Relaxed surfaces of PdAg15 (P-6m2)

Miller indices refer to the conventional cell with roughly a = 5.9 Å, c = 9.6 Å. A slab's termination, or an adsorbate's site, needn't be the most stable one. Unless it was free, the lattice is the bulk crystal's, which may come from another functional.

A (0001) slab with CO added as an adsorbate (45 Ag, 1 C, 1 O and 3 Pd atoms), relaxed in r2SCAN with the first 24 atoms held:
50
Lattice="0 10.0103 0 -8.6692 5.0052 0 0 0 21.5172" pbc="T T F"
Ag -1.441 0.832 5.989
Ag -5.779 3.337 5.955
Ag -2.89 3.342 5.989
Ag 0 3.337 5.955
Ag -7.229 5.837 5.989
Ag -4.33 5.837 5.989
Ag -1.449 5.837 5.989
Ag -5.779 8.347 5.989
Ag -2.89 8.342 5.955
Ag 0 8.347 5.989
Ag -7.22 10.842 5.989
Ag -4.339 10.842 5.989
Pd 0 0 8.325
Ag -4.337 2.504 8.325
Ag -1.442 2.504 8.325
Ag -5.779 5.002 8.325
Pd -2.89 5.005 8.325
Ag 0 5.002 8.325
Ag -7.227 7.509 8.325
Ag -4.332 7.509 8.325
Ag -1.448 7.509 8.325
Pd -5.779 10.01 8.325
Ag -2.89 10.007 8.325
Ag -7.222 12.515 8.325
Ag -2.895 3.337 10.668
Ag -7.228 5.83 10.653
Ag -4.322 5.834 10.652
Ag -1.455 5.84 10.653
Ag -8.666 8.344 10.667
Ag -5.776 8.35 10.654
Ag -2.893 8.359 10.693
Ag -7.215 10.843 10.654
Ag -4.343 10.839 10.654
Ag -1.447 10.839 10.668
Ag -5.766 13.335 10.694
Ag -8.667 13.36 10.651
Ag -1.403 2.526 13.012
Ag -8.659 5.005 13.021
Ag -5.776 5.011 13.023
Ag -2.885 5.014 13.021
Ag -0.003 5.018 13.016
Ag -7.214 7.497 13.016
Ag -4.335 7.504 13.019
Ag -1.437 7.507 13.023
Ag -5.813 9.99 13.007
Ag -7.228 12.514 13.019
Ag -4.345 2.537 13.071
Ag -2.865 9.983 13.07
C -3.552 11.306 14.816
O -3.55 11.296 15.961

A (0001) slab (30 Ag and 2 Pd atoms), relaxed in r2SCAN+rVV10 with the first 16 atoms held:
32
Lattice="5.7403 0 0 -2.8702 4.9713 0 0 0 30.89" pbc="T T F"
Ag 1.428 0.825 11.897
Ag 4.312 0.825 11.897
Ag 0 3.314 11.918
Ag 2.87 3.322 11.897
Ag 0 0 14.269
Ag 2.87 0.004 14.269
Ag 1.439 2.484 14.269
Ag 4.302 2.484 14.269
Ag 1.428 0.825 16.641
Ag 4.312 0.825 16.641
Ag 0 3.314 16.621
Ag 2.87 3.322 16.641
Pd 0 0 18.98
Ag -1.433 2.487 18.98
Ag 1.433 2.487 18.98
Ag 0 4.968 18.98
Ag 1.431 0.826 7.236
Ag 4.309 0.826 7.236
Ag 0 3.314 7.204
Ag 2.87 3.319 7.236
Pd 0 0 9.557
Ag -1.432 2.488 9.566
Ag 1.432 2.488 9.566
Ag 0 4.967 9.566
Ag 1.427 0.824 21.316
Ag 4.313 0.824 21.316
Ag 0 3.314 21.329
Ag 2.87 3.324 21.316
Ag 0 0 23.694
Ag 2.87 0.002 23.676
Ag 1.436 2.485 23.676
Ag 4.304 2.485 23.676

A (10-11) slab (45 Ag and 3 Pd atoms), relaxed in r2SCAN+rVV10 with the first 16 atoms held:
48
Lattice="5.7403 0 0 2.8702 10.6519 0 0 0 25.7626" pbc="T T F"
Ag 1.433 4.852 11.599
Ag 4.308 4.852 11.599
Ag 2.87 10.178 11.6
Ag 5.74 10.18 11.597
Ag 1.428 2.008 11.978
Ag 4.312 2.008 11.978
Ag 2.87 7.31 11.952
Ag 5.74 7.325 11.969
Ag 2.87 3.69 13.801
Pd 5.74 3.692 13.799
Ag 4.302 9.017 13.801
Ag 7.179 9.017 13.801
Ag 2.87 0.832 14.163
Ag 5.74 0.854 14.166
Ag 4.312 6.145 14.161
Ag 7.169 6.145 14.161
Ag 2.87 1.845 7.246
Ag 5.74 1.857 7.244
Ag 4.296 7.162 7.27
Ag 7.184 7.162 7.27
Ag 2.87 9.648 7.543
Ag 5.74 9.633 7.54
Ag 1.443 4.323 7.574
Ag 4.297 4.323 7.574
Ag 1.437 0.66 9.394
Ag 4.303 0.66 9.394
Pd 2.87 5.981 9.397
Ag 5.74 5.988 9.406
Ag 5.74 3.147 9.776
Ag 2.87 3.165 9.779
Ag 4.298 8.46 9.773
Ag 7.182 8.46 9.773
Ag 1.425 2.55 15.97
Ag 4.315 2.55 15.97
Ag 2.87 7.854 15.989
Ag 5.74 7.865 16.004
Ag 2.87 5.027 16.385
Ag 5.74 5.02 16.367
Ag 4.304 10.354 16.369
Ag 7.177 10.354 16.369
Pd 2.87 1.413 18.071
Ag 5.74 1.359 18.219
Ag 4.314 6.704 18.231
Ag 7.167 6.704 18.231
Ag 1.438 3.817 18.516
Ag 4.302 3.817 18.516
Ag 2.87 9.159 18.519
Ag 5.74 9.236 18.529

A (10-10) slab (45 Ag and 3 Pd atoms), relaxed in r2SCAN+rVV10 with the first 16 atoms held:
48
Lattice="5.7403 0 0 0 9.4207 0 0 0 27.6549" pbc="T T F"
Ag 1.428 2.338 12.171
Ag 4.312 2.338 12.171
Ag 1.428 7.082 12.171
Ag 4.312 7.082 12.171
Pd 0 0 12.996
Ag 2.87 0 12.999
Ag 0 4.71 12.996
Ag 2.87 4.71 12.992
Ag 0 2.338 14.645
Ag 0 7.082 14.645
Ag 2.87 2.359 14.653
Ag 2.87 7.062 14.653
Ag 1.438 0 15.48
Ag 4.303 0 15.48
Ag 1.431 4.71 15.484
Ag 4.309 4.71 15.484
Ag 1.447 2.317 7.272
Ag 4.293 2.317 7.272
Ag 1.447 7.104 7.272
Ag 4.293 7.104 7.272
Ag 0 4.71 7.927
Ag 2.87 4.71 7.944
Ag 0 0 7.975
Pd 2.87 0 8.08
Ag 0 2.365 9.687
Ag 2.87 2.35 9.697
Ag 0 7.055 9.687
Ag 2.87 7.07 9.697
Ag 1.425 0 10.517
Ag 4.315 0 10.517
Ag 1.437 4.71 10.501
Ag 4.303 4.71 10.501
Ag 1.441 2.341 17.148
Ag 4.299 2.341 17.148
Ag 1.441 7.08 17.148
Ag 4.299 7.08 17.148
Ag 0 0 17.942
Pd 2.87 0 17.941
Ag 0 4.71 17.951
Ag 2.87 4.71 17.952
Ag 2.87 2.344 19.663
Ag 0 2.359 19.689
Ag 0 7.061 19.689
Ag 2.87 7.077 19.663
Ag 1.438 0 20.344
Ag 4.302 0 20.344
Ag 1.438 4.71 20.388
Ag 4.302 4.71 20.388

A (30-32) slab (105 Ag and 7 Pd atoms), relaxed in r2SCAN+rVV10 with the first 48 atoms held:
112
Lattice="5.7403 0 0 0 29.9599 0 0 0 26.1298" pbc="T T F"
Ag 1.433 6.413 11.111
Ag 4.308 6.413 11.111
Ag 0 8.912 11.113
Ag 2.87 8.896 11.099
Ag 1.431 21.391 11.114
Ag 4.309 21.391 11.114
Ag 0 23.907 11.11
Ag 2.87 23.885 11.111
Ag 0 1.144 11.894
Ag 2.87 1.145 11.89
Ag 1.428 3.655 11.903
Ag 4.312 3.655 11.903
Ag 0 16.123 11.896
Pd 2.87 16.124 11.894
Ag 1.442 18.603 11.892
Ag 4.298 18.603 11.892
Ag 1.439 10.855 12.677
Ag 4.302 10.855 12.677
Ag 0 13.349 12.674
Ag 2.87 13.371 12.673
Ag 1.438 25.836 12.674
Ag 4.303 25.836 12.674
Ag 0 28.319 12.662
Ag 2.87 28.336 12.676
Pd 0 5.587 13.457
Ag 2.87 5.586 13.459
Ag 1.428 8.067 13.455
Ag 4.312 8.067 13.455
Ag 0 20.569 13.453
Ag 2.87 20.567 13.457
Ag 1.442 23.078 13.466
Ag 4.298 23.078 13.466
Ag 1.431 0.318 14.24
Ag 4.309 0.318 14.24
Ag 0 2.834 14.236
Ag 2.87 2.812 14.237
Ag 1.433 15.299 14.237
Ag 4.308 15.299 14.237
Ag 0 17.799 14.24
Ag 2.87 17.782 14.225
Ag 0 10.031 15.02
Ag 2.87 10.032 15.016
Ag 1.428 12.542 15.029
Ag 4.312 12.542 15.029
Ag 0 25.01 15.023
Pd 2.87 25.011 15.02
Ag 1.442 27.49 15.018
Ag 4.298 27.49 15.018
Ag 0 2.806 7.252
Ag 2.87 2.796 7.256
Ag 1.446 5.289 7.307
Ag 4.294 5.289 7.307
Ag 0 0.023 7.962
Ag 2.87 0.008 7.963
Ag 1.426 27.488 8.054
Ag 4.315 27.488 8.054
Ag 0 7.26 8.72
Pd 2.87 7.225 8.806
Ag 1.444 9.694 8.825
Ag 4.296 9.694 8.825
Ag 0 22.226 8.803
Ag 2.87 22.236 8.799
Ag 1.428 24.723 8.761
Ag 4.313 24.723 8.761
Ag 1.437 1.939 9.55
Ag 4.304 1.939 9.55
Ag 0 19.45 9.518
Ag 2.87 19.465 9.523
Ag 0 4.467 9.586
Ag 2.87 4.473 9.592
Ag 1.444 16.965 9.606
Ag 4.296 16.965 9.606
Ag 0 11.721 10.262
Ag 2.87 11.716 10.272
Ag 1.443 14.204 10.334
Ag 4.298 14.204 10.334
Pd 0 26.628 10.333
Ag 2.87 26.635 10.339
Ag 1.427 29.135 10.34
Ag 4.313 29.135 10.34
Ag 1.427 4.782 15.766
Ag 4.314 4.782 15.766
Ag 0 7.278 15.798
Ag 2.87 7.293 15.813
Ag 1.44 19.713 15.827
Ag 4.3 19.713 15.827
Ag 0 22.184 15.85
Ag 2.87 22.211 15.831
Pd 0 14.48 16.487
Ag 1.431 16.927 16.548
Ag 4.309 16.927 16.548
Ag 0 29.451 16.538
Ag 2.87 29.466 16.547
Ag 1.433 2.029 16.578
Ag 4.307 2.029 16.578
Ag 2.87 14.454 16.625
Ag 2.87 11.69 17.329
Ag 0 11.757 17.33
Ag 1.438 24.201 17.268
Ag 4.302 24.201 17.268
Ag 1.426 9.221 17.396
Ag 4.314 9.221 17.396
Ag 0 26.675 17.432
Ag 2.87 26.669 17.397
Pd 2.87 3.974 18.014
Ag 1.438 6.41 18.1
Ag 4.302 6.41 18.1
Ag 0 3.946 18.164
Ag 1.442 28.706 18.846
Ag 4.298 28.706 18.846
Ag 0 1.199 18.882
Ag 2.87 1.269 18.877

A (30-31) slab (105 Ag and 7 Pd atoms), relaxed in r2SCAN+rVV10 with the first 48 atoms held:
112
Lattice="5.7403 0 0 2.8702 28.6959 0 0 0 27.0435" pbc="T T F"
Ag 1.428 0.724 11.274
Ag 4.312 0.724 11.274
Ag 2.87 15.106 11.268
Ag 5.74 15.085 11.273
Ag 1.439 12.625 11.683
Ag 4.302 12.625 11.683
Pd 2.87 26.973 11.681
Ag 5.74 26.973 11.684
Ag 1.428 5.395 12.096
Ag 4.312 5.395 12.096
Ag 2.87 19.713 12.079
Ag 5.74 19.731 12.09
Ag 2.87 2.917 12.493
Ag 5.74 2.917 12.497
Ag 4.308 17.265 12.496
Ag 7.173 17.265 12.496
Ag 1.428 10.002 12.906
Ag 4.312 10.002 12.906
Ag 2.87 24.385 12.9
Ag 5.74 24.363 12.905
Ag 2.87 7.555 13.316
Pd 5.74 7.556 13.313
Ag 4.302 21.903 13.315
Ag 7.179 21.903 13.315
Ag 2.87 0.314 13.722
Ag 5.74 0.295 13.711
Ag 4.312 14.674 13.728
Ag 7.169 14.674 13.728
Ag 2.87 12.196 14.125
Ag 5.74 12.195 14.129
Ag 4.308 26.543 14.128
Ag 7.173 26.543 14.128
Ag 2.87 4.945 14.537
Ag 5.74 4.967 14.532
Ag 4.312 19.28 14.538
Ag 7.169 19.28 14.538
Ag 1.431 2.486 14.947
Ag 4.309 2.486 14.947
Ag 2.87 16.834 14.948
Pd 5.74 16.834 14.945
Ag 5.74 9.573 15.343
Ag 2.87 9.592 15.354
Ag 4.312 23.952 15.36
Ag 7.169 23.952 15.36
Ag 1.438 7.125 15.76
Ag 4.303 7.125 15.76
Ag 2.87 21.474 15.757
Ag 5.74 21.473 15.761
Ag 1.447 6.268 7.302
Ag 4.293 6.268 7.302
Ag 5.74 3.81 7.643
Ag 2.87 3.801 7.65
Ag 1.446 10.842 8.082
Ag 4.294 10.842 8.082
Ag 5.74 8.436 8.376
Pd 2.87 8.419 8.478
Ag 2.87 1.163 8.795
Ag 5.74 1.178 8.792
Ag 4.297 15.553 8.896
Ag 7.183 15.553 8.896
Ag 2.87 13.08 9.168
Ag 5.74 13.083 9.154
Ag 4.296 27.425 9.288
Ag 7.185 27.425 9.288
Ag 2.87 5.834 9.689
Ag 5.74 5.823 9.681
Ag 4.296 20.123 9.698
Ag 7.185 20.123 9.698
Ag 5.74 17.712 9.998
Ag 1.437 3.324 10.052
Ag 4.304 3.324 10.052
Pd 2.87 17.694 10.089
Ag 2.87 10.453 10.473
Ag 5.74 10.469 10.467
Ag 4.298 24.822 10.461
Ag 7.183 24.822 10.461
Ag 2.87 22.349 10.812
Ag 5.74 22.352 10.796
Ag 1.425 7.999 10.876
Ag 4.315 7.999 10.876
Ag 2.87 14.187 16.219
Ag 5.74 14.211 16.198
Ag 4.313 28.557 16.175
Ag 7.168 28.557 16.175
Ag 1.429 11.743 16.598
Ag 4.311 11.743 16.598
Ag 2.87 26.119 16.553
Pd 5.74 26.118 16.553
Ag 1.434 4.55 16.984
Ag 4.306 4.55 16.984
Ag 2.87 18.849 17.047
Ag 5.74 18.838 17.02
Ag 4.308 16.397 17.303
Ag 7.172 16.397 17.303
Ag 5.74 2.049 17.353
Ag 2.87 2.065 17.36
Ag 1.438 9.116 17.773
Ag 4.302 9.116 17.773
Ag 5.74 23.514 17.835
Ag 2.87 23.495 17.854
Pd 2.87 6.697 18.107
Ag 4.308 21.047 18.148
Ag 7.172 21.047 18.148
Ag 5.74 6.699 18.251
Ag 5.74 28.148 18.654
Ag 2.87 28.16 18.689
Ag 4.307 25.714 18.914
Ag 7.173 25.714 18.914
Ag 5.74 4.109 19.397
Ag 2.87 4.172 19.384
Ag 1.442 1.69 19.755
Ag 4.298 1.69 19.755

A (30-32) slab (105 Ag and 7 Pd atoms), relaxed in r2SCAN+rVV10 with the first 48 atoms held:
112
Lattice="5.7403 0 0 0 29.9599 0 0 0 24.5667" pbc="T T F"
Ag 0 11.682 10.326
Ag 2.87 11.68 10.33
Ag 1.442 14.191 10.34
Ag 4.298 14.191 10.34
Pd 0 26.66 10.33
Ag 2.87 26.659 10.333
Ag 1.428 29.14 10.329
Ag 4.312 29.14 10.329
Ag 1.433 6.413 11.111
Ag 4.308 6.413 11.111
Ag 0 8.912 11.113
Ag 2.87 8.896 11.099
Ag 1.431 21.391 11.114
Ag 4.309 21.391 11.114
Ag 0 23.907 11.11
Ag 2.87 23.885 11.111
Ag 0 1.144 11.894
Ag 2.87 1.145 11.89
Ag 1.428 3.655 11.903
Ag 4.312 3.655 11.903
Ag 0 16.123 11.896
Pd 2.87 16.124 11.894
Ag 1.442 18.603 11.892
Ag 4.298 18.603 11.892
Ag 1.439 10.855 12.677
Ag 4.302 10.855 12.677
Ag 0 13.349 12.674
Ag 2.87 13.371 12.673
Ag 1.438 25.836 12.674
Ag 4.303 25.836 12.674
Ag 0 28.319 12.662
Ag 2.87 28.336 12.676
Pd 0 5.587 13.457
Ag 2.87 5.586 13.459
Ag 1.428 8.067 13.455
Ag 4.312 8.067 13.455
Ag 0 20.569 13.453
Ag 2.87 20.567 13.457
Ag 1.442 23.078 13.466
Ag 4.298 23.078 13.466
Ag 1.431 0.318 14.24
Ag 4.309 0.318 14.24
Ag 0 2.834 14.236
Ag 2.87 2.812 14.237
Ag 1.433 15.299 14.237
Ag 4.308 15.299 14.237
Ag 0 17.799 14.24
Ag 2.87 17.782 14.225
Ag 2.87 17.746 7.247
Ag 0 2.826 7.251
Ag 2.87 2.816 7.254
Ag 1.445 5.316 7.312
Ag 4.295 5.316 7.312
Ag 1.431 20.212 7.294
Ag 4.309 20.212 7.294
Pd 0 17.786 7.375
Ag 0 0.041 7.947
Ag 2.87 0.027 7.948
Ag 0 15.032 7.929
Ag 2.87 14.995 7.942
Ag 1.432 12.526 8.027
Ag 4.308 12.526 8.027
Ag 1.426 27.501 8.043
Ag 4.314 27.501 8.043
Ag 0 7.287 8.729
Ag 1.447 9.73 8.742
Ag 4.293 9.73 8.742
Ag 0 22.247 8.715
Ag 2.87 22.256 8.705
Pd 2.87 7.246 8.817
Ag 1.427 24.742 8.776
Ag 4.313 24.742 8.776
Ag 1.436 1.944 9.546
Ag 4.304 1.944 9.546
Ag 0 4.473 9.583
Ag 2.87 4.476 9.591
Ag 1.449 16.914 9.563
Ag 4.292 16.914 9.563
Ag 0 19.44 9.594
Ag 2.87 19.443 9.582
Ag 0 10.035 14.991
Ag 2.87 10.021 14.981
Ag 1.436 12.555 15.02
Ag 4.304 12.555 15.02
Ag 0 25.016 14.97
Pd 2.87 25.016 14.973
Ag 1.44 27.524 15.019
Ag 4.301 27.524 15.019
Ag 1.432 4.757 15.785
Ag 4.308 4.757 15.785
Ag 0 7.229 15.826
Ag 1.441 19.714 15.818
Ag 4.299 19.714 15.818
Ag 0 22.191 15.843
Ag 2.87 22.217 15.828
Ag 2.87 7.237 15.86
Ag 1.436 1.985 16.549
Ag 4.304 1.985 16.549
Pd 0 14.483 16.486
Ag 1.431 16.93 16.549
Ag 4.309 16.93 16.549
Ag 2.87 14.461 16.624
Ag 0 29.455 16.617
Ag 2.87 29.453 16.624
Ag 1.436 24.223 17.234
Ag 4.304 24.223 17.234
Ag 1.429 9.252 17.289
Ag 4.312 9.252 17.289
Ag 2.87 11.707 17.322
Ag 0 11.771 17.319
Ag 0 26.697 17.318
Ag 2.87 26.68 17.294

A (20-21) slab (75 Ag and 5 Pd atoms), relaxed in r2SCAN+rVV10 with the first 24 atoms held:
80
Lattice="5.7403 0 0 2.8702 19.4861 0 0 0 26.6112" pbc="T T F"
Ag 1.428 4.522 12.007
Ag 4.312 4.522 12.007
Ag 5.74 14.246 11.998
Ag 2.87 14.268 11.995
Ag 2.87 2.019 12.195
Ag 5.74 2.018 12.199
Ag 4.302 11.76 12.201
Ag 7.179 11.76 12.201
Ag 1.428 9.044 13.2
Ag 4.312 9.044 13.2
Ag 2.87 18.79 13.188
Ag 5.74 18.808 13.201
Ag 2.87 6.572 13.403
Pd 5.74 6.572 13.401
Ag 4.308 16.316 13.399
Ag 7.173 16.316 13.399
Ag 2.87 3.869 14.401
Ag 5.74 3.891 14.399
Ag 4.312 13.631 14.41
Ag 7.169 13.631 14.41
Ag 1.431 1.383 14.604
Ag 4.309 1.383 14.604
Ag 2.87 11.128 14.598
Ag 5.74 11.127 14.602
Ag 1.447 5.792 7.298
Ag 4.294 5.792 7.298
Ag 2.87 3.307 7.446
Ag 5.74 3.316 7.439
Ag 2.87 0.58 8.371
Ag 5.74 0.595 8.369
Ag 4.294 10.288 8.467
Ag 7.186 10.288 8.467
Ag 5.74 7.864 8.553
Pd 2.87 7.837 8.653
Ag 4.296 17.602 8.662
Ag 7.184 17.602 8.662
Ag 2.87 5.161 9.643
Ag 5.74 5.152 9.634
Ag 4.299 14.903 9.592
Ag 7.182 14.903 9.592
Ag 2.87 12.421 9.743
Ag 5.74 12.426 9.727
Ag 1.436 2.629 9.799
Ag 4.304 2.629 9.799
Ag 2.87 9.693 10.816
Ag 5.74 9.708 10.812
Ag 4.297 19.421 10.809
Ag 7.183 19.421 10.809
Ag 1.426 7.216 11.011
Ag 4.315 7.216 11.011
Pd 2.87 16.923 11.002
Ag 5.74 16.931 11.009
Ag 2.87 8.447 15.607
Ag 5.74 8.436 15.596
Ag 4.313 18.15 15.607
Ag 7.168 18.15 15.607
Ag 1.426 5.947 15.768
Ag 4.315 5.947 15.768
Ag 2.87 15.689 15.778
Pd 5.74 15.689 15.779
Ag 1.433 3.268 16.798
Ag 4.307 3.268 16.798
Ag 2.87 12.945 16.849
Ag 5.74 12.97 16.832
Ag 5.74 0.741 16.964
Ag 2.87 0.758 16.973
Ag 4.31 10.48 17.035
Ag 7.17 10.48 17.035
Ag 1.438 7.751 17.965
Ag 4.302 7.751 17.965
Ag 5.74 17.528 18.045
Pd 2.87 5.318 18.072
Ag 4.307 15.073 18.09
Ag 7.174 15.073 18.09
Ag 2.87 17.536 18.081
Ag 5.74 5.305 18.228
Ag 5.74 2.626 19.165
Ag 2.87 2.693 19.155
Ag 1.442 0.183 19.328
Ag 4.299 0.183 19.328

A (30-31) slab (105 Ag and 7 Pd atoms), relaxed in r2SCAN+rVV10 with the first 48 atoms held:
112
Lattice="5.7403 0 0 2.8702 28.6959 0 0 0 27.0458" pbc="T T F"
Ag 2.87 10.434 11.268
Ag 5.74 10.453 11.28
Ag 4.298 24.813 11.286
Ag 7.182 24.813 11.286
Ag 1.433 7.987 11.686
Ag 4.308 7.987 11.686
Ag 2.87 22.334 11.687
Ag 5.74 22.335 11.683
Ag 1.428 0.724 12.096
Ag 4.312 0.724 12.096
Ag 2.87 15.106 12.09
Ag 5.74 15.085 12.094
Ag 1.439 12.625 12.505
Ag 4.302 12.625 12.505
Pd 2.87 26.973 12.503
Ag 5.74 26.973 12.506
Ag 1.428 5.395 12.918
Ag 4.312 5.395 12.918
Ag 2.87 19.713 12.9
Ag 5.74 19.731 12.912
Ag 2.87 2.917 13.315
Ag 5.74 2.917 13.319
Ag 4.308 17.265 13.318
Ag 7.173 17.265 13.318
Ag 1.428 10.002 13.728
Ag 4.312 10.002 13.728
Ag 2.87 24.385 13.722
Ag 5.74 24.363 13.726
Ag 2.87 7.555 14.138
Pd 5.74 7.556 14.135
Ag 4.302 21.903 14.137
Ag 7.179 21.903 14.137
Ag 2.87 0.314 14.544
Ag 5.74 0.295 14.532
Ag 4.312 14.674 14.55
Ag 7.169 14.674 14.55
Ag 2.87 12.196 14.947
Ag 4.308 26.543 14.95
Ag 7.173 26.543 14.95
Ag 5.74 12.195 14.951
Ag 2.87 4.945 15.358
Ag 5.74 4.967 15.354
Ag 4.312 19.28 15.36
Ag 7.169 19.28 15.36
Ag 1.431 2.486 15.769
Ag 4.309 2.486 15.769
Ag 2.87 16.834 15.77
Pd 5.74 16.834 15.767
Ag 1.44 1.548 7.292
Ag 4.3 1.548 7.292
Ag 2.87 27.813 7.652
Pd 5.74 27.874 7.773
Ag 1.446 6.266 8.097
Ag 4.294 6.266 8.097
Ag 5.74 3.798 8.34
Ag 2.87 3.791 8.351
Ag 2.87 25.214 8.798
Ag 5.74 25.247 8.779
Ag 1.445 10.842 8.891
Ag 4.296 10.842 8.891
Ag 5.74 8.431 9.191
Pd 2.87 8.411 9.286
Ag 4.308 22.792 9.279
Ag 7.173 22.792 9.279
Ag 2.87 1.175 9.69
Ag 5.74 1.179 9.675
Ag 4.297 15.566 9.72
Ag 7.184 15.566 9.72
Ag 2.87 13.08 9.99
Ag 5.74 13.081 9.977
Ag 4.293 27.378 10.075
Ag 7.188 27.378 10.075
Ag 4.293 20.145 10.441
Ag 7.188 20.145 10.441
Ag 2.87 5.815 10.477
Ag 5.74 5.805 10.468
Ag 5.74 17.731 10.829
Ag 1.436 3.352 10.866
Ag 4.304 3.352 10.866
Pd 2.87 17.71 10.919
Ag 2.87 9.564 16.223
Ag 5.74 9.551 16.2
Ag 4.312 23.944 16.184
Ag 7.169 23.944 16.184
Ag 1.432 7.114 16.571
Ag 4.309 7.114 16.571
Ag 2.87 21.471 16.568
Ag 5.74 21.471 16.569
Ag 5.74 14.222 17.029
Ag 4.311 28.588 16.987
Ag 7.17 28.588 16.987
Ag 2.87 14.203 17.05
Ag 1.432 11.757 17.34
Ag 4.309 11.757 17.34
Ag 2.87 26.11 17.35
Pd 5.74 26.11 17.353
Ag 1.435 4.508 17.775
Ag 4.305 4.508 17.775
Ag 5.74 18.848 17.839
Ag 2.87 18.858 17.867
Ag 4.309 16.412 18.127
Ag 7.172 16.412 18.127
Ag 2.87 2.066 18.246
Ag 5.74 2.066 18.238
Ag 2.87 23.497 18.681
Ag 5.74 23.515 18.659
Ag 4.308 21.057 18.962
Ag 7.172 21.057 18.962
Ag 5.74 28.142 19.373
Ag 2.87 28.163 19.394
Ag 4.307 25.72 19.72
Ag 7.174 25.72 19.72

A (20-21) slab (75 Ag and 5 Pd atoms), relaxed in r2SCAN+rVV10 with the first 32 atoms held:
80
Lattice="5.7403 0 0 2.8702 19.4861 0 0 0 25.4217" pbc="T T F"
Ag 2.87 0.572 10.797
Ag 5.74 0.59 10.809
Ag 4.298 10.312 10.808
Ag 7.182 10.312 10.808
Pd 2.87 7.841 11.009
Ag 5.74 7.84 11.012
Ag 4.303 17.584 11.007
Ag 7.178 17.584 11.007
Ag 5.74 5.137 12.009
Ag 2.87 5.159 12.007
Ag 4.298 14.899 12.018
Ag 7.182 14.899 12.018
Ag 1.439 2.652 12.213
Ag 4.302 2.652 12.213
Ag 2.87 12.395 12.21
Ag 5.74 12.396 12.206
Ag 2.87 9.681 13.2
Ag 5.74 9.699 13.213
Ag 4.298 19.421 13.211
Ag 7.182 19.421 13.211
Ag 1.433 7.207 13.411
Ag 4.308 7.207 13.411
Pd 2.87 16.95 13.412
Ag 5.74 16.949 13.415
Ag 1.428 4.522 14.422
Ag 4.312 4.522 14.422
Ag 5.74 14.246 14.413
Ag 2.87 14.268 14.41
Ag 2.87 2.019 14.61
Ag 5.74 2.018 14.614
Ag 4.302 11.76 14.616
Ag 7.179 11.76 14.616
Ag 2.87 6.378 7.288
Ag 5.74 6.385 7.299
Ag 4.316 16.173 7.31
Ag 7.165 16.173 7.31
Ag 2.87 13.695 7.447
Ag 1.436 3.915 7.454
Ag 4.304 3.915 7.454
Ag 5.74 13.687 7.451
Ag 1.447 1.198 8.373
Ag 4.293 1.198 8.373
Ag 2.87 10.98 8.377
Ag 5.74 10.968 8.375
Ag 1.44 8.496 8.58
Ag 4.3 8.496 8.58
Pd 5.74 18.222 8.647
Ag 2.87 18.253 8.564
Ag 2.87 15.526 9.643
Ag 5.74 15.53 9.65
Ag 1.442 5.791 9.654
Ag 4.298 5.791 9.654
Ag 2.87 3.254 9.811
Ag 5.74 3.255 9.804
Ag 4.307 13.007 9.811
Ag 7.174 13.007 9.811
Ag 1.43 9.071 15.607
Ag 4.311 9.071 15.607
Ag 2.87 18.819 15.601
Ag 5.74 18.829 15.616
Ag 4.291 16.323 15.741
Ag 7.19 16.323 15.741
Ag 2.87 6.574 15.765
Pd 5.74 6.573 15.768
Ag 5.74 3.862 16.846
Ag 2.87 3.837 16.865
Ag 4.308 13.598 16.878
Ag 7.173 13.598 16.878
Ag 1.43 1.376 17.046
Ag 4.31 1.376 17.046
Ag 2.87 11.127 17.032
Ag 5.74 11.122 17.039
Ag 2.87 8.438 17.974
Ag 5.74 8.419 17.951
Pd 5.74 15.748 17.963
Ag 4.304 18.155 17.97
Ag 7.177 18.155 17.97
Ag 1.435 5.971 18.086
Ag 4.305 5.971 18.086
Ag 2.87 15.705 18.119
